Relaxed surfaces of LaPdGeO (P4/nmm)

Miller indices refer to the conventional cell with roughly a = 4.2 Å, c = 8.6 Å. A slab's termination, or an adsorbate's site, needn't be the most stable one. Unless it was free, the lattice is the bulk crystal's, which may come from another functional.

A (102) slab (6 Ge, 6 La, 6 O and 6 Pd atoms), relaxed in RPBE:
24
Lattice="4.278 0 0 0 12.1566 0 0 0 23.2375" pbc="T T F"
Pd 3.208 2.359 7.933
O 3.208 8.354 8.083
Ge 3.208 12.069 8.264
Ge 1.069 3.346 8.558
La 3.208 6.098 8.722
La 1.069 9.149 8.808
Pd 1.069 0.843 9.225
O 1.069 6.897 9.45
Pd 3.208 11.48 10.722
O 3.208 5.415 10.945
La 3.208 3.052 11.392
Ge 3.208 9.055 11.575
Ge 1.069 0.204 11.663
La 1.069 6.207 11.846
O 1.069 3.844 12.293
Pd 1.069 9.935 12.516
O 3.208 2.362 13.788
Pd 3.208 8.416 14.013
La 3.208 0.11 14.429
La 1.069 3.16 14.516
Ge 3.208 5.913 14.679
Ge 1.069 9.347 14.974
O 1.069 0.905 15.155
Pd 1.069 6.9 15.305

A (102) slab with CO added as an adsorbate (1 C, 12 Ge, 12 La, 13 O and 12 Pd atoms), relaxed in RPBE with the first 24 atoms held:
50
Lattice="8.5559 0 0 0 12.1566 0 0 0 23.2375" pbc="T T F"
Pd 3.208 2.359 6.683
Pd 7.486 2.359 6.683
O 3.208 8.354 6.833
O 7.486 8.354 6.833
Ge 3.208 12.069 7.014
Ge 7.486 12.069 7.014
Ge 1.069 3.346 7.308
Ge 5.347 3.346 7.308
La 3.208 6.098 7.472
La 7.486 6.098 7.472
La 1.069 9.149 7.558
La 5.347 9.149 7.558
Pd 1.069 0.843 7.975
Pd 5.347 0.843 7.975
O 1.069 6.897 8.2
O 5.347 6.897 8.2
Pd 3.208 11.48 9.472
Pd 7.486 11.48 9.472
O 3.208 5.415 9.695
O 7.486 5.415 9.695
La 3.208 3.052 10.142
La 7.486 3.052 10.142
Ge 3.208 9.055 10.325
Ge 7.486 9.055 10.325
Ge 1.069 0.198 10.408
Ge 5.347 0.42 10.383
La 5.347 6.222 10.547
La 1.069 6.231 10.57
Pd 5.347 10.143 10.688
O 1.07 3.876 11.084
O 5.347 3.884 11.091
Pd 1.07 9.921 11.303
O 3.211 2.317 12.527
O 7.485 2.317 12.527
Pd 2.987 8.131 12.748
Pd 7.71 8.131 12.748
Ge 5.349 9.153 12.99
La 3.2 0.023 13.115
La 7.496 0.023 13.115
La 1.07 3.083 13.276
La 5.348 3.069 13.266
Pd 5.349 6.767 13.649
Ge 3.155 5.816 13.765
Ge 7.542 5.816 13.762
Ge 1.071 9.309 13.781
O 1.07 0.827 13.862
O 5.348 0.782 13.851
Pd 1.07 6.837 14.627
C 1.068 6.552 16.534
O 1.065 6.391 17.681

A (102) slab with CO added as an adsorbate (1 C, 12 Ge, 12 La, 13 O and 12 Pd atoms), relaxed in RPBE with the first 24 atoms held:
50
Lattice="8.5559 0 0 0 12.1566 0 0 0 23.2375" pbc="T T F"
Pd 3.208 2.359 6.683
Pd 7.486 2.359 6.683
O 3.208 8.354 6.833
O 7.486 8.354 6.833
Ge 3.208 12.069 7.014
Ge 7.486 12.069 7.014
Ge 1.069 3.346 7.308
Ge 5.347 3.346 7.308
La 3.208 6.098 7.472
La 7.486 6.098 7.472
La 1.069 9.149 7.558
La 5.347 9.149 7.558
Pd 1.069 0.843 7.975
Pd 5.347 0.843 7.975
O 1.069 6.897 8.2
O 5.347 6.897 8.2
Pd 3.208 11.48 9.472
Pd 7.486 11.48 9.472
O 3.208 5.415 9.695
O 7.486 5.415 9.695
La 3.208 3.052 10.142
La 7.486 3.052 10.142
Ge 3.208 9.055 10.325
Ge 7.486 9.055 10.325
Ge 1.066 0.209 10.41
Ge 5.35 0.203 10.407
La 1.053 6.22 10.57
La 5.357 6.211 10.583
O 5.345 3.85 11.051
O 1.084 3.871 11.074
Pd 1.078 9.922 11.244
Pd 5.347 9.915 11.252
O 3.212 2.347 12.53
O 7.493 2.351 12.528
Pd 3.241 8.396 12.762
Pd 7.476 8.403 12.771
La 3.216 0.079 13.158
La 7.489 0.081 13.16
La 1.071 3.118 13.274
La 5.352 3.131 13.266
Ge 7.501 5.909 13.361
Ge 3.226 5.799 13.613
Ge 1.08 9.356 13.683
Ge 5.366 9.38 13.703
O 1.07 0.876 13.892
O 5.353 0.881 13.887
Pd 1.073 6.906 13.929
Pd 5.41 6.914 14.141
C 4.136 5.941 15.477
O 4.227 5.747 16.643

A (102) slab (12 Ge, 12 La, 12 O and 12 Pd atoms), relaxed in RPBE with the first 24 atoms held:
48
Lattice="8.5559 0 0 0 12.1566 0 0 0 23.2375" pbc="T T F"
Pd 3.208 2.359 6.683
Pd 7.486 2.359 6.683
O 3.208 8.354 6.833
O 7.486 8.354 6.833
Ge 3.208 12.069 7.014
Ge 7.486 12.069 7.014
Ge 1.069 3.346 7.308
Ge 5.347 3.346 7.308
La 3.208 6.098 7.472
La 7.486 6.098 7.472
La 1.069 9.149 7.558
La 5.347 9.149 7.558
Pd 1.069 0.843 7.975
Pd 5.347 0.843 7.975
O 1.069 6.897 8.2
O 5.347 6.897 8.2
Pd 3.208 11.48 9.472
Pd 7.486 11.48 9.472
O 3.208 5.415 9.695
O 7.486 5.415 9.695
La 3.208 3.052 10.142
La 7.486 3.052 10.142
Ge 3.208 9.055 10.325
Ge 7.486 9.055 10.325
Ge 1.069 0.183 10.407
Ge 5.347 0.178 10.409
La 1.069 6.205 10.593
La 5.347 6.202 10.594
O 1.07 3.841 11.044
O 5.347 3.838 11.042
Pd 1.07 9.902 11.28
Pd 5.347 9.892 11.289
O 3.208 2.357 12.532
O 7.487 2.357 12.531
Pd 3.209 8.415 12.77
Pd 7.488 8.415 12.771
La 3.207 0.1 13.169
La 7.489 0.1 13.169
La 1.07 3.155 13.265
La 5.348 3.152 13.265
Ge 3.21 5.908 13.448
Ge 7.488 5.907 13.444
Ge 1.071 9.347 13.743
Ge 5.349 9.332 13.748
O 1.07 0.895 13.893
O 5.348 0.893 13.891
Pd 1.07 6.902 14.029
Pd 5.349 6.889 14.035
